Relaxed structures from a DFT study of these cases:
- MoO2Cl2 adsorbed on a full inhibitor layer of 1,3-dimethylimidazol-2-ylidene (bound by IMe → C5H7N2* + ½ H2; 2.6 per nm²) on bare Mo(110)
- the reaction MoO2Cl2 → MoO2Cl* + Cl* at a full inhibitor layer of 1,3-dimethylimidazol-2-ylidene (bound by IMe → C5H7N2* + ½ H2; 2.6 per nm²) on bare Mo(110)
- MoO2Cl2 adsorbed on a full inhibitor layer of 1,3-dimethylimidazol-2-ylidene (bound by IMe → C5H7N2* + ½ H2; 2.6 per nm²), less one molecule per cell, on bare Mo(110)
- the reaction MoO2Cl2 → MoO2Cl* + Cl* at a full inhibitor layer of 1,3-dimethylimidazol-2-ylidene (bound by IMe → C5H7N2* + ½ H2; 2.6 per nm²), less one molecule per cell, on bare Mo(110)

They can include metastable forms and reference structures, such as a clean host or a free molecule. Learned potentials proposed many of the starting structures, and made any amorphous part.

A slab (C20Cl2H28Mo89N8O2), relaxed in r2SCAN+rVV10 with the first 44 atoms held:
149
Lattice="12.9631 0 0 -6.1003 11.8623 0 0 0 27.5" pbc="T T F"
Mo 6.482 0 6
Mo 9.15 0.539 6
Mo 11.819 1.078 6
Mo 1.525 1.618 6
Mo 4.194 2.157 6
Mo 6.863 2.696 6
Mo 9.532 3.235 6
Mo -0.762 3.774 6
Mo 1.906 4.314 6
Mo 4.575 4.853 6
Mo 7.244 5.392 6
Mo -3.05 5.931 6
Mo -0.381 6.47 6
Mo 2.288 7.01 6
Mo 4.957 7.549 6
Mo 7.625 8.088 6
Mo -2.669 8.627 6
Mo 0 9.166 6
Mo 2.669 9.706 6
Mo 5.338 10.245 6
Mo -4.957 10.784 6
Mo -2.288 11.323 6
Mo 0 0 8.223
Mo 2.669 0.539 8.223
Mo 5.338 1.078 8.223
Mo 8.007 1.618 8.223
Mo 10.676 2.157 8.223
Mo 0.381 2.696 8.223
Mo 3.05 3.235 8.223
Mo 5.719 3.774 8.223
Mo 8.388 4.314 8.223
Mo -1.906 4.853 8.223
Mo 0.763 5.392 8.223
Mo 3.431 5.931 8.223
Mo 6.1 6.47 8.223
Mo 8.769 7.01 8.223
Mo -1.525 7.549 8.223
Mo 1.144 8.088 8.223
Mo 3.813 8.627 8.223
Mo 6.482 9.166 8.223
Mo -3.813 9.706 8.223
Mo -1.144 10.245 8.223
Mo 1.525 10.784 8.223
Mo 4.194 11.323 8.223
Mo 1.533 1.642 10.438
Mo 6.865 2.708 10.44
Mo -3.064 5.956 10.438
Mo 4.97 7.565 10.423
Mo 0.007 9.136 10.429
Mo 2.669 9.717 10.409
Mo 5.335 10.249 10.431
Mo -4.968 10.809 10.443
Mo 6.467 0.004 10.455
Mo 9.18 0.541 10.481
Mo 11.822 1.089 10.48
Mo 4.195 2.165 10.509
Mo 9.508 3.201 10.5
Mo -0.756 3.751 10.457
Mo 1.923 4.311 10.458
Mo 4.577 4.884 10.467
Mo 7.244 5.372 10.464
Mo -0.38 6.458 10.46
Mo 2.299 6.999 10.464
Mo 7.633 8.089 10.463
Mo -2.675 8.638 10.457
Mo -2.29 11.313 10.458
Mo -1.911 4.882 12.473
Mo 1.517 10.728 12.533
Mo -0.022 0.06 12.56
Mo 3.073 3.222 12.625
Mo 6.151 6.501 12.648
Mo 1.17 8.098 12.551
Mo 3.794 8.663 12.562
Mo -1.135 10.215 12.649
Mo 4.276 11.333 12.605
Mo 2.603 0.525 12.66
Mo 5.393 1.066 12.67
Mo 7.959 1.498 12.731
Mo 0.25 2.813 12.691
Mo 8.42 4.286 12.673
Mo 0.859 5.432 12.712
Mo 3.507 5.906 12.679
Mo 8.786 6.96 12.659
Mo -1.419 7.543 12.66
Mo 6.57 9.242 12.653
Mo -3.824 9.656 12.693
Mo 5.731 3.736 12.768
Mo 10.698 2.093 13.049
O 8.812 2.78 14.085
C 4.347 0.023 14.23
C -0.992 6.068 14.23
C 4.554 7.097 14.312
C 9.637 5.402 14.404
H 1.968 10.73 14.399
C 8.092 0.031 14.499
C 4.792 9.413 14.547
C 2.695 1.853 14.585
C 0.137 4.045 14.634
N -1.939 5.062 14.591
N 3.847 8.319 14.632
N 3.091 0.481 14.741
C -1.341 3.719 14.691
H 9.599 6.47 14.701
C 7.043 6.605 14.719
N -1.684 10.503 14.716
C -3.909 11.238 14.734
N 0.255 5.527 14.771
N 5.885 7.407 14.769
C 6.126 8.839 14.779
C -3.087 10.029 14.753
C 10.47 0.804 14.872
H 3.519 2.481 14.94
Mo 6.952 2.673 15.016
H 9.029 4.835 15.109
H 7.875 7.213 15.071
H 4.509 10.279 15.126
H 7.254 0.167 15.172
H 0.045 1.302 15.17
H 1.805 2.021 15.176
Cl 5.119 4.196 15.184
N 9.268 0.288 15.309
H 6.96 5.672 15.255
H -4.829 11.32 15.289
H 0.771 3.58 15.387
H 2.13 7.509 15.383
H -3.262 9.269 15.51
H 11.254 3.223 15.591
H 6.721 9.16 15.634
C 2.847 8.269 15.679
H 2.344 9.233 15.746
H 0.078 10.61 15.842
O 6.06 1.513 15.883
N 11.237 0.746 16.027
C -0.939 10.248 15.951
C 0.53 5.943 16.148
H -0.925 9.168 16.11
C -0.355 1.152 16.176
H 0.411 7.023 16.225
H 1.543 5.65 16.428
H 3.299 8.008 16.643
C 3.187 11.834 16.648
H 0.201 0.376 16.703
H -0.277 2.081 16.743
H -0.195 5.465 16.817
H -1.416 10.755 16.796
Cl 8.103 3.729 16.875
C 10.527 0.264 17.097
H 2.313 11.463 17.155
H 10.961 0.19 18.079

A slab (C20Cl2H28Mo89N8O2), relaxed in r2SCAN+rVV10 with the first 44 atoms held:
149
Lattice="12.9631 0 0 -6.1003 11.8623 0 0 0 27.5" pbc="T T F"
Mo 6.482 0 6
Mo 9.15 0.539 6
Mo 11.819 1.078 6
Mo 1.525 1.618 6
Mo 4.194 2.157 6
Mo 6.863 2.696 6
Mo 9.532 3.235 6
Mo -0.762 3.774 6
Mo 1.906 4.314 6
Mo 4.575 4.853 6
Mo 7.244 5.392 6
Mo -3.05 5.931 6
Mo -0.381 6.47 6
Mo 2.288 7.01 6
Mo 4.957 7.549 6
Mo 7.625 8.088 6
Mo -2.669 8.627 6
Mo 0 9.166 6
Mo 2.669 9.706 6
Mo 5.338 10.245 6
Mo -4.957 10.784 6
Mo -2.288 11.323 6
Mo 0 0 8.223
Mo 2.669 0.539 8.223
Mo 5.338 1.078 8.223
Mo 8.007 1.618 8.223
Mo 10.676 2.157 8.223
Mo 0.381 2.696 8.223
Mo 3.05 3.235 8.223
Mo 5.719 3.774 8.223
Mo 8.388 4.314 8.223
Mo -1.906 4.853 8.223
Mo 0.763 5.392 8.223
Mo 3.431 5.931 8.223
Mo 6.1 6.47 8.223
Mo 8.769 7.01 8.223
Mo -1.525 7.549 8.223
Mo 1.144 8.088 8.223
Mo 3.813 8.627 8.223
Mo 6.482 9.166 8.223
Mo -3.813 9.706 8.223
Mo -1.144 10.245 8.223
Mo 1.525 10.784 8.223
Mo 4.194 11.323 8.223
Mo 1.537 1.64 10.439
Mo 7.245 5.378 10.439
Mo 9.894 5.949 10.429
Mo 7.636 8.08 10.444
Mo -2.667 8.649 10.438
Mo 0.022 9.156 10.426
Mo 2.693 9.728 10.414
Mo 5.346 10.235 10.44
Mo 0.342 11.85 10.435
Mo 9.163 0.536 10.458
Mo 11.822 1.07 10.464
Mo 4.186 2.166 10.502
Mo 6.841 2.704 10.464
Mo 9.522 3.2 10.479
Mo -0.743 3.757 10.452
Mo 1.931 4.319 10.474
Mo 4.562 4.886 10.511
Mo -0.377 6.463 10.454
Mo 2.301 7.022 10.471
Mo 4.978 7.559 10.476
Mo -4.979 10.809 10.453
Mo -2.305 11.317 10.454
Mo 12.913 0.089 12.544
Mo -1.922 4.889 12.503
Mo 5.354 1.052 12.648
Mo 7.969 1.496 12.613
Mo 8.845 6.945 12.575
Mo -1.416 7.568 12.622
Mo 1.191 8.132 12.553
Mo 3.806 8.679 12.612
Mo -1.124 10.211 12.643
Mo 1.509 10.782 12.555
Mo 2.619 0.532 12.689
Mo 0.288 2.816 12.657
Mo 3.023 3.22 12.719
Mo 5.799 3.762 12.729
Mo 8.38 4.34 12.691
Mo 0.783 5.467 12.673
Mo 6.141 6.512 12.703
Mo 6.57 9.194 12.712
Mo -3.861 9.669 12.67
Mo 4.249 11.385 12.692
Mo 10.618 2.216 12.751
Mo 3.397 5.943 12.784
O 8.957 2.714 13.917
C -1.109 6.144 14.223
C 4.451 7.125 14.228
C -1.686 11.792 14.277
C 9.468 5.464 14.43
H 1.329 10.974 14.457
C 7.719 0.233 14.62
C -1.474 3.838 14.606
N -2.075 5.17 14.62
C 2.765 1.696 14.711
C -0.007 4.099 14.657
N 0.144 5.582 14.728
H 9.372 6.542 14.704
N 4.318 8.502 14.698
C -2.982 9.887 14.702
N -1.592 10.392 14.722
C -3.84 11.063 14.733
C 10.192 0.163 14.833
N 3.129 0.322 14.761
Mo 6.942 2.528 14.804
Cl 3.09 4.559 14.833
C 6.145 5.36 14.77
N 5.7 6.715 14.787
C 6.556 7.842 14.823
C 5.701 9.009 14.779
H -0.178 0.619 14.936
H 3.608 2.239 15.126
H 5.38 4.74 15.231
H 8.927 4.884 15.185
H 1.84 1.865 15.257
H 11.017 3.142 15.297
H 7.075 5.32 15.323
H -4.733 11.104 15.328
N 8.936 0.224 15.396
H 6.902 0.406 15.351
H 0.583 3.616 15.436
H 7.465 7.762 15.402
H -3.148 9.071 15.398
H 5.83 9.826 15.475
H 2.52 8.255 15.714
O 5.604 2.276 15.846
N 11.001 0.331 15.944
H 0.574 7.246 15.881
C 3.509 8.669 15.907
H 0.148 10.368 15.916
C 12.422 0.535 15.967
C 0.547 6.163 16.011
C -0.9 10.092 15.979
H -0.965 9.014 16.139
H 3.419 9.73 16.134
H 1.528 5.8 16.301
H -0.311 1.474 16.477
H 6.821 11.584 16.496
C 8.968 0.38 16.76
Cl 8.218 3.468 16.758
H -0.194 5.909 16.777
H 3.975 8.145 16.75
H -1.377 10.624 16.809
C 10.27 0.449 17.107
H 8.074 0.499 17.347
H 10.739 0.623 18.059

A slab (C20Cl2H28Mo89N8O2), relaxed in r2SCAN+rVV10 with the first 44 atoms held:
149
Lattice="12.9631 0 0 -6.1003 11.8623 0 0 0 27.5" pbc="T T F"
Mo 6.482 0 6
Mo 9.15 0.539 6
Mo 11.819 1.078 6
Mo 1.525 1.618 6
Mo 4.194 2.157 6
Mo 6.863 2.696 6
Mo 9.532 3.235 6
Mo -0.762 3.774 6
Mo 1.906 4.314 6
Mo 4.575 4.853 6
Mo 7.244 5.392 6
Mo -3.05 5.931 6
Mo -0.381 6.47 6
Mo 2.288 7.01 6
Mo 4.957 7.549 6
Mo 7.625 8.088 6
Mo -2.669 8.627 6
Mo 0 9.166 6
Mo 2.669 9.706 6
Mo 5.338 10.245 6
Mo -4.957 10.784 6
Mo -2.288 11.323 6
Mo 0 0 8.223
Mo 2.669 0.539 8.223
Mo 5.338 1.078 8.223
Mo 8.007 1.618 8.223
Mo 10.676 2.157 8.223
Mo 0.381 2.696 8.223
Mo 3.05 3.235 8.223
Mo 5.719 3.774 8.223
Mo 8.388 4.314 8.223
Mo -1.906 4.853 8.223
Mo 0.763 5.392 8.223
Mo 3.431 5.931 8.223
Mo 6.1 6.47 8.223
Mo 8.769 7.01 8.223
Mo -1.525 7.549 8.223
Mo 1.144 8.088 8.223
Mo 3.813 8.627 8.223
Mo 6.482 9.166 8.223
Mo -3.813 9.706 8.223
Mo -1.144 10.245 8.223
Mo 1.525 10.784 8.223
Mo 4.194 11.323 8.223
Mo -0.736 3.762 10.437
Mo 4.533 4.893 10.45
Mo 7.245 5.391 10.406
Mo 9.897 5.94 10.437
Mo 7.651 8.087 10.434
Mo -2.656 8.641 10.438
Mo 0.022 9.159 10.436
Mo 2.694 9.726 10.429
Mo 5.34 10.232 10.432
Mo 0.37 11.846 10.439
Mo 9.134 0.533 10.468
Mo 11.802 1.067 10.485
Mo 1.538 1.63 10.452
Mo 4.175 2.136 10.495
Mo 6.865 2.697 10.452
Mo 9.519 3.202 10.475
Mo 1.916 4.309 10.486
Mo -0.371 6.461 10.471
Mo 2.291 7.02 10.479
Mo 4.963 7.564 10.467
Mo -4.983 10.804 10.451
Mo -2.291 11.315 10.476
Mo 12.905 0.031 12.542
Mo 5.713 3.852 12.521
Mo -1.932 4.832 12.515
Mo 10.677 2.15 12.614
Mo 6.141 6.518 12.616
Mo 8.84 6.943 12.566
Mo -1.419 7.539 12.638
Mo 1.19 8.122 12.563
Mo 3.825 8.647 12.628
Mo 1.507 10.817 12.573
Mo 2.577 0.46 12.697
Mo 5.364 1.06 12.743
Mo 7.921 1.584 12.746
Mo 0.314 2.811 12.663
Mo 8.39 4.372 12.736
Mo 0.787 5.45 12.692
Mo 6.562 9.168 12.738
Mo -3.853 9.64 12.684
Mo -1.134 10.223 12.656
Mo 4.202 11.365 12.697
Mo 3.01 3.185 12.791
Mo 3.412 5.911 12.79
O 4.879 2.666 13.95
C -1.166 6.105 14.233
C 4.581 6.997 14.199
O 8.341 2.933 14.318
C -1.729 11.793 14.318
C 9.383 5.475 14.505
C 7.685 0.156 14.579
C -1.579 3.811 14.578
N -2.153 5.149 14.631
H 1.377 10.89 14.559
C -0.103 4.036 14.671
N 5.874 6.567 14.699
H 9.372 6.579 14.688
N 4.388 8.36 14.708
C -2.912 9.822 14.702
C 10.132 0.158 14.805
N 3.056 0.259 14.784
C 2.544 1.592 14.756
Mo 6.563 3.398 14.77
N 0.072 5.521 14.751
C 6.643 7.777 14.771
C 5.74 8.907 14.819
N -1.56 10.408 14.75
C -3.841 10.942 14.754
Cl 2.968 4.614 14.87
H 6.593 11.746 14.963
H 6.859 0.526 15.189
H 1.565 1.615 15.215
H 10.88 3.075 15.206
N 8.883 0.325 15.348
H 3.247 2.237 15.266
H 7.573 7.73 15.32
H 8.862 5.029 15.356
H -3.032 8.975 15.37
H -4.714 10.924 15.384
H 0.449 3.555 15.479
H 5.854 9.703 15.546
C 6.136 5.386 15.558
H 2.591 8.009 15.69
C 12.376 0.442 15.85
H -0.23 1.469 15.774
N 10.947 0.405 15.888
H 0.527 7.155 15.944
C 3.542 8.499 15.895
C -0.887 10.15 16.028
H 0.092 10.616 16.046
C 0.423 6.075 16.061
H -0.778 9.07 16.135
H 3.369 9.56 16.086
H 5.255 5.241 16.19
H 6.967 5.662 16.221
H 1.356 5.652 16.42
C 8.919 0.691 16.67
H 6.691 11.841 16.748
H -0.384 5.867 16.774
H 4.021 8.033 16.765
H -1.491 10.552 16.849
Cl 5.827 2.504 16.908
C 10.23 0.748 17.012
H 8.021 0.908 17.224
H 10.711 1.007 17.94

A slab (C20H28Mo88N8), relaxed in r2SCAN+rVV10 with the first 44 atoms held:
144
Lattice="12.9631 0 0 -6.1003 11.8623 0 0 0 25" pbc="T T F"
Mo 6.482 0 6
Mo 9.15 0.539 6
Mo 11.819 1.078 6
Mo 1.525 1.618 6
Mo 4.194 2.157 6
Mo 6.863 2.696 6
Mo 9.532 3.235 6
Mo -0.762 3.774 6
Mo 1.906 4.314 6
Mo 4.575 4.853 6
Mo 7.244 5.392 6
Mo -3.05 5.931 6
Mo -0.381 6.47 6
Mo 2.288 7.01 6
Mo 4.957 7.549 6
Mo 7.625 8.088 6
Mo -2.669 8.627 6
Mo 0 9.166 6
Mo 2.669 9.706 6
Mo 5.338 10.245 6
Mo -4.957 10.784 6
Mo -2.288 11.323 6
Mo 0 0 8.223
Mo 2.669 0.539 8.223
Mo 5.338 1.078 8.223
Mo 8.007 1.618 8.223
Mo 10.676 2.157 8.223
Mo 0.381 2.696 8.223
Mo 3.05 3.235 8.223
Mo 5.719 3.774 8.223
Mo 8.388 4.314 8.223
Mo -1.906 4.853 8.223
Mo 0.763 5.392 8.223
Mo 3.431 5.931 8.223
Mo 6.1 6.47 8.223
Mo 8.769 7.01 8.223
Mo -1.525 7.549 8.223
Mo 1.144 8.088 8.223
Mo 3.813 8.627 8.223
Mo 6.482 9.166 8.223
Mo -3.813 9.706 8.223
Mo -1.144 10.245 8.223
Mo 1.525 10.784 8.223
Mo 4.194 11.323 8.223
Mo 1.518 1.619 10.43
Mo 6.85 2.703 10.421
Mo 1.916 4.303 10.435
Mo 7.26 5.382 10.439
Mo -3.051 5.968 10.435
Mo 2.686 9.727 10.432
Mo 5.345 10.219 10.442
Mo 9.14 0.54 10.461
Mo 11.81 1.062 10.481
Mo 4.18 2.156 10.467
Mo 9.526 3.227 10.455
Mo -0.747 3.766 10.454
Mo 4.581 4.872 10.466
Mo -0.386 6.461 10.484
Mo 2.294 7.011 10.473
Mo 4.976 7.556 10.472
Mo 7.643 8.079 10.471
Mo -2.664 8.655 10.467
Mo 0.015 9.156 10.46
Mo -4.975 10.8 10.482
Mo -2.292 11.312 10.472
Mo 0.362 11.857 10.457
Mo 12.924 0.024 12.575
Mo 5.379 1.135 12.609
Mo 7.991 1.633 12.614
Mo 0.311 2.804 12.633
Mo 3.083 3.245 12.611
Mo 5.702 3.795 12.622
Mo 8.368 4.277 12.567
Mo -1.99 4.831 12.578
Mo 8.848 6.993 12.6
Mo 1.187 8.154 12.574
Mo 3.827 8.653 12.636
Mo 1.506 10.826 12.595
Mo 2.615 0.554 12.681
Mo 10.666 2.146 12.667
Mo 0.808 5.424 12.716
Mo 3.348 5.89 12.667
Mo 6.123 6.486 12.663
Mo -1.41 7.541 12.688
Mo -3.838 9.667 12.722
Mo -1.153 10.224 12.696
Mo 4.205 11.355 12.678
Mo 6.53 9.164 12.751
C 4.454 0.174 14.296
C -1.118 6.077 14.302
C 4.379 6.855 14.279
C 9.483 5.278 14.415
C 7.701 0.412 14.515
C 2.652 1.889 14.567
C -1.449 3.722 14.561
C 0.024 3.998 14.634
C 6.113 5.056 14.585
H 1.375 11.154 14.58
C 10.147 0.307 14.715
N -2.063 5.064 14.7
N 0.153 5.488 14.733
N 4.31 8.252 14.719
C -2.892 10.095 14.721
N 3.157 0.552 14.771
H 9.242 6.28 14.825
N 5.661 6.423 14.767
C 6.541 7.539 14.79
C 5.709 8.74 14.803
N -1.518 10.65 14.762
C -3.787 11.257 14.757
H 3.428 2.615 14.872
H 5.301 4.389 14.922
H 8.927 4.504 14.967
H 6.482 11.37 14.989
H 6.883 0.863 15.079
H 1.747 2.011 15.154
H 7.001 4.917 15.196
N 8.915 0.605 15.263
H 11.074 2.999 15.252
H -0.037 1.196 15.442
H 7.454 7.446 15.364
H -3.033 9.284 15.43
H -4.64 11.275 15.411
H 0.582 3.536 15.452
H 5.844 9.472 15.595
C 12.401 0.285 15.746
H 2.474 8.192 15.693
N 10.989 0.49 15.799
H 0.719 7.099 15.893
C 3.484 8.545 15.888
H 1.772 5.672 16.038
C 0.738 6.011 15.958
H 3.457 9.628 16.026
C -0.849 10.398 16.039
H 0.131 10.863 16.052
H -0.736 9.318 16.152
C 9 0.978 16.579
H 6.665 11.809 16.718
H 0.155 5.687 16.829
H 3.89 8.058 16.784
C 10.315 0.919 16.916
H -1.455 10.797 16.862
H 8.132 1.25 17.153
H 10.82 1.144 17.84

A slab (C15Cl2H21Mo89N6O2), relaxed in r2SCAN+rVV10 with the first 44 atoms held:
135
Lattice="12.9631 0 0 -6.1003 11.8623 0 0 0 22.5" pbc="T T F"
Mo 6.482 0 6
Mo 9.15 0.539 6
Mo 11.819 1.078 6
Mo 1.525 1.618 6
Mo 4.194 2.157 6
Mo 6.863 2.696 6
Mo 9.532 3.235 6
Mo -0.762 3.774 6
Mo 1.906 4.314 6
Mo 4.575 4.853 6
Mo 7.244 5.392 6
Mo -3.05 5.931 6
Mo -0.381 6.47 6
Mo 2.288 7.01 6
Mo 4.957 7.549 6
Mo 7.625 8.088 6
Mo -2.669 8.627 6
Mo 0 9.166 6
Mo 2.669 9.706 6
Mo 5.338 10.245 6
Mo -4.957 10.784 6
Mo -2.288 11.323 6
Mo 0 0 8.223
Mo 2.669 0.539 8.223
Mo 5.338 1.078 8.223
Mo 8.007 1.618 8.223
Mo 10.676 2.157 8.223
Mo 0.381 2.696 8.223
Mo 3.05 3.235 8.223
Mo 5.719 3.774 8.223
Mo 8.388 4.314 8.223
Mo -1.906 4.853 8.223
Mo 0.763 5.392 8.223
Mo 3.431 5.931 8.223
Mo 6.1 6.47 8.223
Mo 8.769 7.01 8.223
Mo -1.525 7.549 8.223
Mo 1.144 8.088 8.223
Mo 3.813 8.627 8.223
Mo 6.482 9.166 8.223
Mo -3.813 9.706 8.223
Mo -1.144 10.245 8.223
Mo 1.525 10.784 8.223
Mo 4.194 11.323 8.223
Mo 1.503 1.608 10.435
Mo 6.825 2.712 10.417
Mo 9.526 3.232 10.446
Mo -0.752 3.774 10.45
Mo 1.923 4.293 10.425
Mo 7.266 5.393 10.421
Mo -3.045 5.971 10.434
Mo 0.009 9.161 10.443
Mo 2.659 9.726 10.441
Mo 6.466 0.018 10.508
Mo 9.155 0.545 10.485
Mo 11.82 1.062 10.504
Mo 4.173 2.133 10.476
Mo 4.583 4.866 10.467
Mo -0.386 6.461 10.47
Mo 2.292 6.998 10.453
Mo 4.962 7.558 10.458
Mo 7.655 8.076 10.464
Mo -2.655 8.661 10.45
Mo 5.358 10.23 10.45
Mo -4.959 10.802 10.459
Mo -2.281 11.323 10.489
Mo 7.987 1.749 12.618
Mo 0.378 2.87 12.625
Mo 3.088 3.236 12.611
Mo 5.679 3.8 12.573
Mo 8.407 4.333 12.572
Mo -1.971 4.822 12.603
Mo 6.149 6.48 12.643
Mo 8.869 7.011 12.598
Mo 1.18 8.117 12.555
Mo 3.838 8.575 12.6
Mo 4.178 11.279 12.612
Mo 12.865 0.047 12.682
Mo 2.583 0.53 12.65
Mo 0.811 5.432 12.717
Mo 3.359 5.876 12.663
Mo -1.419 7.572 12.669
Mo 6.541 9.174 12.683
Mo -3.873 9.661 12.709
Mo -1.13 10.273 12.675
Mo 1.54 10.711 12.689
Mo 5.42 1.139 12.807
Mo 10.7 2.155 12.777
O 11.332 0.512 14.07
C 4.213 0.125 14.247
C -1.103 6.157 14.289
C 4.431 6.841 14.251
O 2.833 10.852 14.284
C 2.475 1.926 14.526
C 6.207 5.085 14.529
C 9.526 5.289 14.459
Mo 9.269 0.859 14.602
C -1.354 3.813 14.603
C 0.1 4.138 14.639
N -2.011 5.124 14.71
N 0.187 5.62 14.726
N 5.725 6.43 14.738
C 6.583 7.569 14.746
N 4.34 8.233 14.696
C 5.726 8.751 14.743
N -1.803 10.61 14.724
C -4.04 11.33 14.745
N 2.95 0.582 14.755
H 5.407 4.384 14.831
C -3.209 10.122 14.782
H 3.227 2.649 14.897
H 9.27 6.29 14.854
Cl 6.898 1.501 15.009
H 9.013 4.511 15.04
H 1.535 2.027 15.062
H 7.094 4.932 15.136
H 11.217 3.071 15.295
H 7.503 7.501 15.311
H -4.974 11.438 15.285
H 0.699 3.685 15.426
H 5.866 9.536 15.481
H -3.367 9.382 15.562
H 2.531 8.168 15.724
H -0.009 10.772 15.789
H 0.697 7.258 15.877
C 3.557 8.47 15.912
C -1.012 10.377 15.939
C 0.743 6.172 15.955
H 1.781 5.854 16.053
H -0.958 9.299 16.1
H 3.571 9.535 16.134
Cl 9.784 1.936 16.654
H 3.976 7.898 16.747
H 0.154 5.843 16.818
H -1.482 10.865 16.801

A slab (C15Cl2H21Mo89N6O2), relaxed in r2SCAN+rVV10 with the first 44 atoms held:
135
Lattice="12.9631 0 0 -6.1003 11.8623 0 0 0 22.5" pbc="T T F"
Mo 6.482 0 6
Mo 9.15 0.539 6
Mo 11.819 1.078 6
Mo 1.525 1.618 6
Mo 4.194 2.157 6
Mo 6.863 2.696 6
Mo 9.532 3.235 6
Mo -0.762 3.774 6
Mo 1.906 4.314 6
Mo 4.575 4.853 6
Mo 7.244 5.392 6
Mo -3.05 5.931 6
Mo -0.381 6.47 6
Mo 2.288 7.01 6
Mo 4.957 7.549 6
Mo 7.625 8.088 6
Mo -2.669 8.627 6
Mo 0 9.166 6
Mo 2.669 9.706 6
Mo 5.338 10.245 6
Mo -4.957 10.784 6
Mo -2.288 11.323 6
Mo 0 0 8.223
Mo 2.669 0.539 8.223
Mo 5.338 1.078 8.223
Mo 8.007 1.618 8.223
Mo 10.676 2.157 8.223
Mo 0.381 2.696 8.223
Mo 3.05 3.235 8.223
Mo 5.719 3.774 8.223
Mo 8.388 4.314 8.223
Mo -1.906 4.853 8.223
Mo 0.763 5.392 8.223
Mo 3.431 5.931 8.223
Mo 6.1 6.47 8.223
Mo 8.769 7.01 8.223
Mo -1.525 7.549 8.223
Mo 1.144 8.088 8.223
Mo 3.813 8.627 8.223
Mo 6.482 9.166 8.223
Mo -3.813 9.706 8.223
Mo -1.144 10.245 8.223
Mo 1.525 10.784 8.223
Mo 4.194 11.323 8.223
Mo 1.514 1.621 10.434
Mo 4.172 2.173 10.436
Mo 6.832 2.695 10.447
Mo -0.742 3.771 10.449
Mo 1.918 4.312 10.431
Mo 7.254 5.377 10.435
Mo -3.049 5.967 10.428
Mo -2.653 8.655 10.446
Mo 2.679 9.714 10.419
Mo 6.489 0.009 10.488
Mo 9.153 0.519 10.479
Mo 11.815 1.068 10.479
Mo 9.523 3.205 10.463
Mo 4.582 4.885 10.46
Mo -0.385 6.47 10.473
Mo 2.296 7.012 10.468
Mo 4.973 7.55 10.465
Mo 7.641 8.068 10.464
Mo 0.018 9.176 10.47
Mo 5.34 10.226 10.455
Mo -4.974 10.81 10.47
Mo -2.295 11.317 10.475
Mo 8.427 4.345 12.539
Mo 0 0.022 12.595
Mo 5.344 1.078 12.568
Mo 0.295 2.806 12.641
Mo 3.097 3.237 12.581
Mo -1.981 4.855 12.562
Mo 8.836 7.015 12.602
Mo 1.191 8.112 12.563
Mo 3.842 8.65 12.628
Mo -3.901 9.664 12.65
Mo 4.181 11.366 12.599
Mo 2.649 0.599 12.69
Mo 8.025 1.639 12.706
Mo 10.721 2.198 12.685
Mo 5.728 3.8 12.676
Mo 0.814 5.411 12.719
Mo 3.364 5.898 12.669
Mo 6.125 6.456 12.677
Mo -1.422 7.552 12.669
Mo 6.504 9.17 12.709
Mo -1.167 10.282 12.738
Mo 1.533 10.681 12.757
O 6.414 2.208 13.983
C -1.103 6.109 14.283
C 4.374 6.893 14.295
C 9.514 5.255 14.443
Cl 9.693 1.019 14.643
C -1.372 3.75 14.594
C 0.089 4.079 14.636
C 6.102 5.116 14.634
C -4.151 11.379 14.638
C -1.814 11.659 14.59
C 2.827 1.869 14.654
N -2.021 5.073 14.683
N 0.182 5.561 14.728
N 4.3 8.295 14.712
Mo 6.292 0.32 14.805
N 3.033 0.455 14.819
N 5.666 6.482 14.775
C 6.537 7.602 14.782
C 5.692 8.79 14.769
C -3.559 10.034 14.765
N -2.09 10.248 14.791
O 1.445 10.824 14.753
H 9.264 6.247 14.864
H 3.704 2.403 15.032
H 5.29 4.474 15
H 8.987 4.471 15.005
H 1.927 2.14 15.199
H 7.005 4.964 15.218
H -5.068 11.627 15.174
H 11.198 3.041 15.318
H 0.688 3.611 15.416
H 7.454 7.527 15.353
H 5.842 9.579 15.499
H -3.895 9.407 15.588
H 2.465 8.263 15.689
H -0.344 9.709 15.84
H 0.702 7.202 15.873
H -1.66 8.527 15.867
C 3.472 8.624 15.873
C -1.425 9.591 15.929
H 1.784 5.798 16.048
C 0.745 6.116 15.954
H 3.428 9.709 15.97
H 0.16 5.792 16.822
H 3.884 8.167 16.781
Cl 5.92 1.305 16.931
H -1.775 10.019 16.874
